Relaxed structures: I41/amd YSi2(001) on Fm-3m ZrN(100)

5 cells of YSi2(001) on 8 of ZrN(100), with [120] along [001]; the film is strained by +3.6% and +3.6% in the plane and −5.8% along its normal. The learned potential PET-MAD placed the film on the substrate, for up to three pairs of terminations. DFT then relaxed up to 6 Å on each side of the interface, with the rest of the substrate held and the rest of the film rigid, and the same atoms of each slab alone.

The interface (48 N, 40 Si, 20 Y and 48 Zr atoms), relaxed in r2SCAN+rVV10:
156
Lattice="6.4773 6.4773 0 -6.4773 6.4773 0 0 0 40.32" pbc="T T F"
N -3.234 3.24 6.901
N 0.004 3.24 6.901
N -6.473 6.478 6.901
N -3.234 6.478 6.901
N 0.004 6.478 6.901
N 3.243 6.478 6.901
N -3.234 9.717 6.901
N 0.004 9.717 6.901
Zr -1.618 1.62 7.104
Zr 1.621 1.62 7.104
Zr -4.856 4.858 7.104
Zr -1.618 4.858 7.104
Zr 1.621 4.858 7.104
Zr 4.86 4.858 7.104
Zr -1.618 8.097 7.104
Zr 1.621 8.097 7.104
N -1.617 1.619 9.256
Zr -0.001 3.237 9.289
Zr 3.238 3.237 9.289
N -4.856 4.857 9.256
N -1.617 4.857 9.256
N 1.621 4.857 9.256
Zr -3.239 6.476 9.289
Zr 0 6.476 9.289
Zr 3.238 6.476 9.289
Zr 6.477 6.476 9.289
N -4.856 8.096 9.256
N -1.617 8.096 9.256
N 1.621 8.096 9.256
Zr -0.001 9.715 9.289
Zr 3.238 9.715 9.289
N -1.617 11.335 9.256
N 0 0 11.565
Zr -1.619 1.619 11.565
Zr 1.619 1.619 11.565
N -3.239 3.239 11.565
N 0 3.239 11.565
N 3.239 3.239 11.565
Zr -4.858 4.858 11.565
Zr -1.619 4.858 11.565
Zr 1.619 4.858 11.565
Zr 4.858 4.858 11.565
N -3.239 6.477 11.565
N 0 6.477 11.565
N 3.239 6.477 11.565
Zr -1.619 8.097 11.565
Zr 1.619 8.097 11.565
N 0 9.716 11.565
Zr 0 0 13.855
N -1.619 1.619 13.855
N 1.619 1.619 13.855
Zr -3.239 3.239 13.855
Zr 0 3.239 13.855
Zr 3.239 3.239 13.855
N -4.858 4.858 13.855
N -1.619 4.858 13.855
N 1.619 4.858 13.855
N 4.858 4.858 13.855
Zr -3.239 6.477 13.855
Zr 0 6.477 13.855
Zr 3.239 6.477 13.855
N -1.619 8.097 13.855
N 1.619 8.097 13.855
Zr 0 9.716 13.855
Zr 1.597 1.616 16.132
Zr -4.846 4.866 16.133
Zr 1.602 4.877 16.138
Zr 4.877 4.879 16.132
Zr -1.627 8.074 16.13
Zr 1.629 8.09 16.136
Zr -1.611 1.639 16.174
N 3.245 3.244 16.205
Zr -1.625 4.852 16.174
N -3.246 6.487 16.247
N -0.009 9.714 16.216
N 0 0.001 16.254
N -3.24 3.241 16.267
N 0.003 3.249 16.266
N -0.001 6.489 16.254
N 3.244 6.472 16.254
N 1.628 1.646 18.33
N -1.659 4.866 18.348
N 1.612 4.883 18.344
N 1.655 8.08 18.308
N 1.606 11.294 18.311
N -1.594 1.676 18.355
N -1.652 8.108 18.361
Zr -3.206 9.686 18.436
N -1.597 11.328 18.386
Zr 3.233 6.413 18.539
Zr -0.017 9.741 18.467
Zr 0.088 3.283 18.581
Zr -3.284 6.486 18.576
Zr 3.163 9.689 18.57
Zr -6.453 6.488 18.658
Zr -0.002 6.558 18.655
Si -1.478 4.904 20.271
Si 4.733 7.947 20.281
Si 0.728 8.492 20.807
Si -4.854 5.987 20.915
Si 2.849 3.651 21.043
Y -2.178 7.45 21.99
Y -0.935 11.289 22.013
Y -3.432 3.531 22.08
Y 0.444 2.184 22.161
Y 1.697 6.098 22.187
Si -0.887 4.839 22.906
Si 4.293 7.367 22.968
Si 0.438 8.741 23.108
Si -4.758 6.148 23.186
Si 2.96 3.493 23.279
Si -2.759 5.477 24.245
Si 0.944 4.203 24.294
Si 6.182 6.751 24.268
Si 2.413 8.04 24.272
Si -1.5 9.346 24.275
Y -1.544 2.882 25.389
Y 3.648 5.47 25.444
Y -0.235 6.768 25.414
Y 1.093 10.65 25.416
Y -4.138 8.041 25.459
Si -0.233 0.283 26.569
Si 1.062 4.17 26.569
Si -2.824 5.465 26.569
Si 2.358 8.056 26.569
Si -1.529 9.352 26.569
Si 0.418 2.228 27.688
Si -3.468 3.524 27.688
Si 1.714 6.114 27.688
Si -2.172 7.41 27.688
Si -0.877 11.296 27.688
Y 3.009 3.523 28.804
Y -0.878 4.818 28.804
Y -4.764 6.114 28.804
Y 4.304 7.409 28.804
Y 0.418 8.705 28.804
Si 0.417 2.225 29.971
Si -3.469 3.521 29.971
Si 1.713 6.112 29.971
Si -2.173 7.407 29.971
Si -0.878 11.293 29.971
Si -1.526 2.88 31.145
Si 3.656 5.471 31.145
Si -0.23 6.766 31.145
Si -4.117 8.062 31.145
Si 1.065 10.653 31.145
Y -0.239 0.287 32.358
Y 1.056 4.174 32.358
Y -2.83 5.469 32.358
Y 2.352 8.06 32.358
Y -1.534 9.356 32.358
Si -1.54 2.878 33.418
Si 3.642 5.469 33.418
Si -0.244 6.764 33.418
Si -4.131 8.06 33.418
Si 1.051 10.651 33.418

The strained slab of I41/amd YSi2(001) alone (40 Si and 20 Y atoms), relaxed in r2SCAN+rVV10:
60
Lattice="6.4773 6.4773 0 -6.4773 6.4773 0 0 0 25.6" pbc="T T F"
Si 3.01 3.543 6.537
Si -0.876 4.839 6.537
Si -4.763 6.134 6.536
Si 4.305 7.43 6.537
Si 0.419 8.725 6.537
Y 0.42 2.248 7.625
Y -3.467 3.543 7.625
Y 1.715 6.134 7.625
Y -2.171 7.43 7.625
Y -0.876 11.316 7.625
Si 3.013 3.544 8.794
Si -0.873 4.839 8.794
Si -4.76 6.135 8.794
Si 4.309 7.43 8.794
Si 0.422 8.725 8.794
Si -0.226 0.303 9.958
Si 1.069 4.189 9.958
Si -2.817 5.485 9.958
Si 2.365 8.076 9.958
Si -1.522 9.371 9.958
Y -1.522 2.895 11.12
Y 3.66 5.486 11.12
Y -0.226 6.781 11.12
Y -4.113 8.077 11.12
Y 1.069 10.668 11.12
Si -0.227 0.304 12.241
Si 1.069 4.191 12.241
Si -2.817 5.486 12.241
Si 2.365 8.077 12.241
Si -1.522 9.373 12.241
Si 0.425 2.249 13.36
Si -3.461 3.544 13.36
Si 1.721 6.135 13.36
Si -2.166 7.431 13.36
Si -0.87 11.317 13.36
Y 3.016 3.544 14.476
Y -0.871 4.839 14.476
Y -4.757 6.135 14.476
Y 4.311 7.43 14.476
Y 0.425 8.726 14.476
Si 0.424 2.246 15.643
Si -3.462 3.542 15.643
Si 1.72 6.133 15.643
Si -2.167 7.428 15.643
Si -0.871 11.314 15.643
Si -1.519 2.901 16.816
Si 3.663 5.492 16.816
Si -0.223 6.787 16.816
Si -4.11 8.083 16.816
Si 1.072 10.674 16.816
Y -0.232 0.308 18.029
Y 1.063 4.195 18.029
Y -2.823 5.49 18.029
Y 2.359 8.081 18.029
Y -1.528 9.377 18.029
Si -1.533 2.899 19.09
Si 3.649 5.49 19.09
Si -0.238 6.785 19.09
Si -4.124 8.081 19.09
Si 1.058 10.672 19.09
